Relaxed crystal structures

NaPF6 (Fm-3m), relaxed in r2SCAN+rVV10:
{"group": "Fm-3m", "cell": {"a": 7.7}, "sites": [["Na", "4a", 0, 0, 0], ["P", "4b", 0.5, 0.5, 0.5], ["F", "24e", 0.2905, 0, 0]]}

KPF6 (R-3), relaxed in r2SCAN+rVV10:
{"group": "R-3", "cell": {"a": 7.037, "c": 6.93}, "sites": [["K", "3b", 0, 0, 0.5], ["P", "3a", 0, 0, 0], ["F", "18f", 0.1451, 0.211, 0.1356]]}

LiPF6 (P21/c), relaxed in r2SCAN+rVV10:
{"group": "P2_1/n", "cell": {"a": 5.487, "b": 8.306, "c": 7.704, "beta": 88.82}, "sites": [["Li", "4e", 0.8635, 0.08, 0.2581], ["P", "4e", 0.3565, 0.2539, 0.3736], ["F", "4e", 0.1488, 0.1134, 0.3888], ["F", "4e", 0.5662, 0.1147, 0.3752], ["F", "4e", 0.3672, 0.2566, 0.585], ["F", "4e", 0.5736, 0.3894, 0.3661], ["F", "4e", 0.1543, 0.39, 0.38], ["F", "4e", 0.3536, 0.2463, 0.1684]]}

LiPF6 (R-3), relaxed in r2SCAN+rVV10:
{"group": "R-3", "cell": {"a": 21.396, "c": 4.721}, "sites": [["Li", "18f", 0.0557, 0.27, 0.9208], ["P", "18f", 0.1883, 0.2394, 0.6522], ["F", "18f", 0.1371, 0.2545, 0.8619], ["F", "18f", 0.2437, 0.2277, 0.4532], ["F", "18f", 0.258, 0.2922, 0.8607], ["F", "18f", 0.1775, 0.1735, 0.8498], ["F", "18f", 0.1231, 0.1901, 0.4564], ["F", "18f", 0.2075, 0.3116, 0.4769]]}

NaPF6 (R-3), relaxed in r2SCAN+rVV10:
{"group": "R-3", "cell": {"a": 23.052, "c": 4.723}, "sites": [["Na", "18f", 0.0662, 0.2522, 1.0598], ["P", "18f", 0.1872, 0.2473, 0.5309], ["F", "18f", 0.1443, 0.2706, 0.7229], ["F", "18f", 0.2305, 0.2242, 0.3407], ["F", "18f", 0.2491, 0.2831, 0.7518], ["F", "18f", 0.1579, 0.1788, 0.7099], ["F", "18f", 0.1259, 0.2123, 0.3104], ["F", "18f", 0.2177, 0.3166, 0.3548]]}

NaPF6 (P1), relaxed in r2SCAN+rVV10:
{"group": "P1", "cell": {"a": 13.427, "b": 12.941, "c": 13.689, "alpha": 120.31, "beta": 119.08, "gamma": 116.6}, "sites": [["Na", "1a", 0.126, 0.2458, 0.8076], ["Na", "1a", 0.7549, 0.1297, 0.2289], ["Na", "1a", -0.0054, 0.5614, -0.0987], ["Na", "1a", 0.7262, 0.6583, 0.0826], ["Na", "1a", 0.2036, 0.9076, 0.7927], ["Na", "1a", 0.8395, 0.3309, 0.9754], ["P", "1a", 0.7356, 0.6309, 0.3202], ["P", "1a", 0.273, 0.4376, 0.7333], ["P", "1a", 0.2529, 0.7169, 0.5836], ["P", "1a", 0.5858, 0.1992, 0.3164], ["P", "1a", 0.3963, 0.1138, 0.5561], ["P", "1a", 0.4558, 0.7905, 0.329], ["F", "1a", 0.9256, 0.8852, 0.4498], ["F", "1a", 0.5493, 0.3828, 0.1949], ["F", "1a", 0.9259, 0.6959, 0.4249], ["F", "1a", 0.9634, 0.8947, 0.637], ["F", "1a", 0.551, 0.5735, 0.2228], ["F", "1a", 0.5149, 0.3775, 0.0104], ["F", "1a", 0.1295, 0.1712, 0.5111], ["F", "1a", 0.4214, 0.707, 0.9591], ["F", "1a", 1.004, 0.2095, 0.5657], ["F", "1a", 0.1158, 0.346, 0.5223], ["F", "1a", 0.5488, 0.6686, 0.9094], ["F", "1a", 0.432, 0.528, 0.9464], ["F", "1a", 0.483, 0.8829, 0.8484], ["F", "1a", 0.0198, 0.5486, 0.3178], ["F", "1a", 0.4058, -0.0063, 0.7994], ["F", "1a", 0.4627, 0.8869, 0.6748], ["F", "1a", 0.0951, 0.4384, 0.3683], ["F", "1a", 0.0441, 0.5523, 0.4982], ["F", "1a", 0.4809, 0.0455, 0.0865], ["F", "1a", 0.6949, 0.3531, 0.5461], ["F", "1a", 0.3286, -0.1225, 0.0924], ["F", "1a", 0.3785, 0.1113, 0.1616], ["F", "1a", 0.8444, 0.5194, 0.5388], ["F", "1a", 0.7925, 0.2822, 0.4648], ["F", "1a", 0.6964, 0.3292, 0.7799], ["F", "1a", 0.1017, -0.1002, 0.3371], ["F", "1a", 0.5161, 0.2574, -0.2099], ["F", "1a", 0.5441, 0.3773, 0.7138], ["F", "1a", 0.2849, -0.0245, 0.3287], ["F", "1a", 0.2558, -0.1441, 0.4067], ["F", "1a", 0.1595, 0.5834, 0.1055], ["F", "1a", 0.7467, 0.9956, 0.5486], ["F", "1a", 0.3408, 0.6428, 1.0966], ["F", "1a", 0.2974, 0.5231, 0.1712], ["F", "1a", 0.5655, 0.9357, 0.5573], ["F", "1a", 0.6065, 1.053, 0.4792]]}

NaPF6 (P6322), relaxed in PBEsol:
{"group": "P6_322", "cell": {"a": 10.829, "c": 7.724}, "sites": [["Na", "6g", 0.6494, 0, 0], ["P", "6g", 0.3482, 0, 0], ["F", "12i", 0.3021, 0.1196, 0.0322], ["F", "12i", 0.5143, 0.119, 0.0316], ["F", "12i", 0.3289, 0.9625, 0.2055]]}

NaPF6 (P6322), relaxed in r2SCAN+rVV10:
{"group": "P6_322", "cell": {"a": 10.552, "c": 7.479}, "sites": [["Na", "6g", 0.6515, 0, 0], ["P", "6g", 0.3499, 0, 0], ["F", "12i", 0.3013, 0.1192, 0.0453], ["F", "12i", 0.5181, 0.1192, 0.0444], ["F", "12i", 0.3234, 0.9478, 0.2065]]}

NaPF6 (P63), relaxed in r2SCAN+rVV10:
{"group": "P6_3", "cell": {"a": 10.174, "c": 7.489}, "sites": [["Na", "6c", 0.0653, 0.3888, 0], ["P", "6c", 0.0246, 0.347, 0.4904], ["F", "6c", 0.0202, 0.6811, 0.781], ["F", "6c", 0.066, 0.3771, 0.6995], ["F", "6c", 0.0662, 0.8332, 0.0244], ["F", "6c", 0.1088, 0.5272, 0.457], ["F", "6c", 0.1346, 0.6517, 0.0286], ["F", "6c", 0.1665, 0.8227, 0.4503]]}
